Relaxed structures: Fm-3m Na2O(111) on P-3m1 CaMg2N2(0001)

7 cells of Na2O(111) on 9 of CaMg2N2(0001), with [3-1-2] along [11-20]; the film is strained by +3.5% and +3.5% in the plane and −2.2% along its normal. The learned potential PET-MAD placed the film on the substrate, for up to three pairs of terminations. DFT then relaxed up to 6 Å on each side of the interface, with the rest of the substrate held and the rest of the film rigid, and the same atoms of each slab alone.

The interface (27 Ca, 54 Mg, 54 N, 84 Na and 42 O atoms), relaxed in r2SCAN+rVV10:
261
Lattice="10.5694 0 0 -5.2847 9.1534 0 0 0 50.4" pbc="T T F"
Mg 1.762 1.019 7.663
Mg 5.285 1.019 7.663
Mg 8.808 1.019 7.663
Mg 0 4.07 7.663
Mg 3.523 4.07 7.663
Mg 7.047 4.07 7.663
Mg -1.761 7.121 7.663
Mg 1.762 7.121 7.663
Mg 5.285 7.121 7.663
N 0.001 2.035 8.255
N 3.524 2.035 8.255
N 7.047 2.035 8.255
N -1.761 5.086 8.255
N 1.762 5.086 8.255
N 5.285 5.086 8.255
N -3.522 8.137 8.255
N 0.001 8.137 8.255
N 3.524 8.137 8.255
Ca 0.007 0.004 9.856
Ca 3.53 0.004 9.856
Ca 7.053 0.004 9.856
Ca -1.755 3.055 9.856
Ca 1.768 3.055 9.856
Ca 5.291 3.055 9.856
Ca -3.517 6.106 9.856
Ca 0.007 6.106 9.856
Ca 3.53 6.106 9.856
N 1.763 1.017 11.482
N 5.286 1.017 11.482
N 8.809 1.017 11.482
N 0.001 4.068 11.482
N 3.524 4.068 11.482
N 7.047 4.068 11.482
N -1.761 7.119 11.482
N 1.763 7.119 11.482
N 5.286 7.119 11.482
Mg 0.001 2.034 12.027
Mg 3.524 2.034 12.027
Mg 7.047 2.034 12.027
Mg -1.761 5.085 12.027
Mg 1.762 5.085 12.027
Mg 5.285 5.085 12.027
Mg -3.522 8.136 12.027
Mg 0.001 8.136 12.027
Mg 3.524 8.136 12.027
Mg 1.762 1.017 13.716
Mg 5.285 1.017 13.716
Mg 8.808 1.017 13.716
Mg 0 4.068 13.716
Mg 3.523 4.068 13.716
Mg 7.046 4.068 13.716
Mg -1.762 7.119 13.716
Mg 1.762 7.119 13.716
Mg 5.285 7.119 13.716
N 0 2.034 14.275
N 3.523 2.034 14.275
N 7.046 2.034 14.275
N -1.762 5.085 14.275
N 1.762 5.085 14.275
N 5.285 5.085 14.275
N -3.523 8.136 14.275
N 0 8.136 14.275
N 3.523 8.136 14.275
Ca 0 0 15.891
Ca 3.523 0 15.891
Ca 7.046 0 15.891
Ca -1.762 3.051 15.891
Ca 1.762 3.051 15.891
Ca 5.285 3.051 15.891
Ca -3.523 6.102 15.891
Ca 0 6.102 15.891
Ca 3.523 6.102 15.891
N 1.762 1.017 17.508
N 5.285 1.017 17.508
N 8.808 1.017 17.508
N 0 4.068 17.508
N 3.523 4.068 17.508
N 7.046 4.068 17.508
N -1.762 7.119 17.508
N 1.762 7.119 17.508
N 5.285 7.119 17.508
Mg 0 2.034 18.066
Mg 3.523 2.034 18.066
Mg 7.046 2.034 18.066
Mg -1.762 5.085 18.066
Mg 1.762 5.085 18.066
Mg 5.285 5.085 18.066
Mg -3.523 8.136 18.066
Mg 0 8.136 18.066
Mg 3.523 8.136 18.066
Mg 8.801 0.987 19.745
Mg 5.292 7.103 19.735
Mg 1.786 1.001 19.752
Mg 5.299 1.029 19.84
Mg -0.019 4.069 19.761
Mg 3.575 4.086 19.751
Mg 7.011 4.054 19.787
Mg -1.811 7.118 19.764
Mg 1.761 7.16 19.756
N 0.021 1.995 20.308
N 3.513 2.045 20.347
N 7.072 2.011 20.301
N -1.787 5.083 20.269
N 1.787 5.095 20.275
N -0.033 8.137 20.306
N 3.55 8.127 20.349
N 5.274 5.111 20.351
N -3.552 8.14 20.35
Ca 1.836 3.14 21.745
Ca 8.751 2.98 21.801
Ca -0.018 6.186 21.769
Ca 3.477 6.241 21.937
Ca -5.236 9.075 21.87
Ca 6.9 6.013 22.005
Ca -1.763 9.093 22.046
Ca 7.157 0.01 22.146
Ca 5.216 3.122 22.219
N 0.003 4.034 23.089
N 7.176 4.029 23.343
N 1.659 7.023 23.358
N -1.622 7.011 23.501
N 5.273 1.037 23.676
N 8.898 1.16 23.654
N 3.251 3.967 23.696
Mg -1.642 4.97 23.727
Mg 0.146 2.192 23.783
N 5.296 7.086 23.843
N 1.586 0.722 23.888
Mg 1.499 5.074 23.856
Mg 0.064 8.112 24.2
Mg 7.106 2.196 24.267
Mg 3.352 1.891 24.411
Mg -3.297 7.63 24.444
Mg 4.175 5.553 24.634
Mg 4.847 8.983 24.639
Na 2.58 7.848 25.277
Na 6.603 4.941 25.423
Na -1.353 2.527 25.949
Na -0.783 6.338 26.015
Na 5.409 1.143 26.095
Na 2.32 3.803 26.127
Na 1.703 0.288 26.276
O 7.016 2.77 26.515
O -2.991 7.067 26.509
O 0.657 8.114 26.515
O 10.012 0.319 26.635
O 3.276 1.795 26.607
O 3.816 5.536 26.587
O 0.058 4.285 26.803
Na 5.295 7.224 27.076
Na 4.778 3.496 27.24
Na 7.776 0.624 27.297
Na 1.611 6.078 27.337
Na -1.416 8.595 27.366
Na 0.716 2.214 27.525
Na -2.183 4.597 27.461
Na 9.95 0.217 28.945
Na 3.193 1.718 28.916
Na 6.892 2.844 28.912
Na 3.897 5.586 28.907
Na -3.037 6.904 28.862
Na 0.835 8.175 28.92
Na 0.105 4.352 29.073
O 7.656 0.725 29.661
O 0.877 2.078 29.733
O 4.672 3.391 29.666
O -2.195 4.689 29.708
O 1.615 6.034 29.702
O 5.376 7.284 29.684
O -1.422 8.633 29.676
Na -1.407 2.481 30.444
Na 6.146 5.112 30.448
Na 5.386 1.192 30.461
Na 2.4 3.835 30.456
Na -0.715 6.483 30.454
Na 3.112 7.723 30.46
Na -3.648 9.067 30.456
Na 7.651 0.768 32.03
Na 0.856 2.076 32.03
Na 4.631 3.383 32.03
Na -2.163 4.691 32.03
Na 1.611 5.999 32.03
Na 5.386 7.306 32.03
Na -1.408 8.614 32.03
O 5.386 1.205 32.787
O -1.408 2.512 32.787
O 2.366 3.82 32.787
O 6.141 5.128 32.787
O -0.653 6.435 32.787
O 3.122 7.743 32.787
O -3.673 9.05 32.787
Na 9.916 0.333 33.547
Na 3.122 1.64 33.547
Na 6.896 2.948 33.547
Na 0.102 4.255 33.547
Na 3.876 5.563 33.547
Na -2.918 6.871 33.547
Na 0.857 8.178 33.547
Na 5.386 1.204 35.114
Na -1.408 2.512 35.114
Na 2.366 3.819 35.114
Na 6.141 5.127 35.114
Na -0.653 6.435 35.114
Na 3.121 7.742 35.114
Na -3.673 9.05 35.114
O 9.916 0.333 35.871
O 3.121 1.641 35.871
O 6.896 2.948 35.871
O 0.102 4.256 35.871
O 3.876 5.564 35.871
O -2.918 6.871 35.871
O 0.857 8.179 35.871
Na 7.651 0.768 36.631
Na 0.857 2.076 36.631
Na 4.631 3.384 36.631
Na -2.163 4.691 36.631
Na 1.612 5.999 36.631
Na 5.386 7.306 36.631
Na -1.408 8.614 36.631
Na 9.916 0.332 38.198
Na 3.121 1.64 38.198
Na 6.896 2.948 38.198
Na 0.101 4.255 38.198
Na 3.876 5.563 38.198
Na -2.918 6.87 38.198
Na 0.857 8.178 38.198
O 7.655 0.773 38.955
O 0.86 2.081 38.955
O 4.635 3.389 38.955
O -2.16 4.696 38.955
O 1.615 6.004 38.955
O 5.39 7.312 38.955
O -1.405 8.619 38.955
Na 5.387 1.2 39.704
Na -1.407 2.507 39.704
Na 2.368 3.815 39.704
Na 6.142 5.122 39.704
Na -0.652 6.43 39.704
Na 3.122 7.738 39.704
Na -3.672 9.045 39.704
Na 7.652 0.773 41.276
Na 0.857 2.08 41.276
Na 4.632 3.388 41.276
Na -2.163 4.696 41.276
Na 1.612 6.003 41.276
Na 5.387 7.311 41.276
Na -1.408 8.619 41.276
O 5.385 1.204 42.048
O -1.41 2.512 42.048
O 2.365 3.819 42.048
O 6.14 5.127 42.048
O -0.655 6.435 42.048
O 3.12 7.742 42.048
O -3.675 9.05 42.048
Na 9.92 0.332 42.821
Na 3.125 1.64 42.821
Na 6.9 2.947 42.821
Na 0.105 4.255 42.821
Na 3.88 5.562 42.821
Na -2.915 6.87 42.821
Na 0.86 8.178 42.821

The strained slab of Fm-3m Na2O(111) alone (84 Na and 42 O atoms), relaxed in r2SCAN+rVV10:
126
Lattice="10.5694 0 0 -5.2847 9.1534 0 0 0 30.24" pbc="T T F"
Na 5.38 1.196 6.626
Na -1.414 2.505 6.625
Na 2.36 3.813 6.626
Na 6.135 5.121 6.626
Na -0.66 6.427 6.626
Na 3.115 7.736 6.627
Na -3.679 9.043 6.626
O 9.909 0.326 7.394
O 3.114 1.633 7.393
O 6.889 2.941 7.394
O 0.095 4.248 7.393
O 3.869 5.556 7.393
O -2.925 6.864 7.393
O 0.849 8.171 7.394
Na 7.644 0.765 8.155
Na 0.849 2.069 8.156
Na 4.624 3.377 8.154
Na -2.171 4.683 8.155
Na 1.604 5.992 8.155
Na 5.378 7.301 8.155
Na -1.416 8.605 8.156
Na 9.908 0.326 9.73
Na 3.113 1.633 9.729
Na 6.885 2.942 9.732
Na 0.092 4.249 9.73
Na 3.867 5.556 9.729
Na -2.927 6.863 9.73
Na 0.849 8.172 9.73
O 7.642 0.762 10.492
O 0.848 2.069 10.492
O 4.622 3.377 10.491
O -2.173 4.685 10.492
O 1.603 5.992 10.492
O 5.377 7.3 10.491
O -1.417 8.607 10.492
Na 5.377 1.197 11.247
Na -1.418 2.505 11.247
Na 2.357 3.812 11.247
Na 6.131 5.122 11.247
Na -0.663 6.429 11.247
Na 3.113 7.736 11.247
Na -3.682 9.044 11.247
Na 7.641 0.762 12.824
Na 0.846 2.07 12.824
Na 4.621 3.377 12.824
Na -2.174 4.685 12.824
Na 1.601 5.992 12.824
Na 5.376 7.3 12.824
Na -1.419 8.608 12.824
O 5.376 1.198 13.581
O -1.419 2.506 13.581
O 2.356 3.814 13.581
O 6.131 5.121 13.581
O -0.664 6.429 13.581
O 3.111 7.737 13.581
O -3.684 9.044 13.581
Na 9.906 0.326 14.341
Na 3.111 1.634 14.341
Na 6.886 2.941 14.341
Na 0.091 4.249 14.341
Na 3.866 5.557 14.341
Na -2.929 6.864 14.341
Na 0.846 8.172 14.341
Na 5.376 1.198 15.908
Na -1.419 2.505 15.908
Na 2.356 3.813 15.908
Na 6.131 5.121 15.908
Na -0.664 6.428 15.908
Na 3.111 7.736 15.908
Na -3.684 9.043 15.908
O 9.906 0.327 16.665
O 3.111 1.634 16.665
O 6.886 2.942 16.665
O 0.091 4.25 16.665
O 3.866 5.557 16.665
O -2.929 6.865 16.665
O 0.846 8.172 16.665
Na 7.641 0.762 17.425
Na 0.846 2.07 17.425
Na 4.621 3.377 17.425
Na -2.174 4.685 17.425
Na 1.601 5.993 17.425
Na 5.376 7.3 17.425
Na -1.419 8.608 17.425
Na 9.906 0.326 18.992
Na 3.111 1.634 18.992
Na 6.886 2.941 18.992
Na 0.091 4.249 18.992
Na 3.866 5.556 18.992
Na -2.929 6.864 18.992
Na 0.846 8.172 18.992
O 7.644 0.767 19.75
O 0.849 2.075 19.75
O 4.624 3.382 19.75
O -2.17 4.69 19.75
O 1.605 5.998 19.75
O 5.379 7.305 19.75
O -1.415 8.613 19.75
Na 5.377 1.193 20.498
Na -1.418 2.501 20.498
Na 2.357 3.808 20.498
Na 6.132 5.116 20.498
Na -0.663 6.424 20.498
Na 3.112 7.731 20.498
Na -3.683 9.039 20.498
Na 7.641 0.767 22.07
Na 0.847 2.074 22.07
Na 4.621 3.382 22.07
Na -2.173 4.689 22.07
Na 1.601 5.997 22.07
Na 5.376 7.305 22.07
Na -1.418 8.612 22.07
O 5.374 1.198 22.842
O -1.42 2.506 22.842
O 2.354 3.813 22.842
O 6.129 5.121 22.842
O -0.665 6.428 22.842
O 3.109 7.736 22.842
O -3.685 9.044 22.842
Na 9.909 0.326 23.615
Na 3.115 1.633 23.615
Na 6.889 2.941 23.615
Na 0.095 4.248 23.615
Na 3.869 5.556 23.615
Na -2.925 6.864 23.615
Na 0.85 8.171 23.615
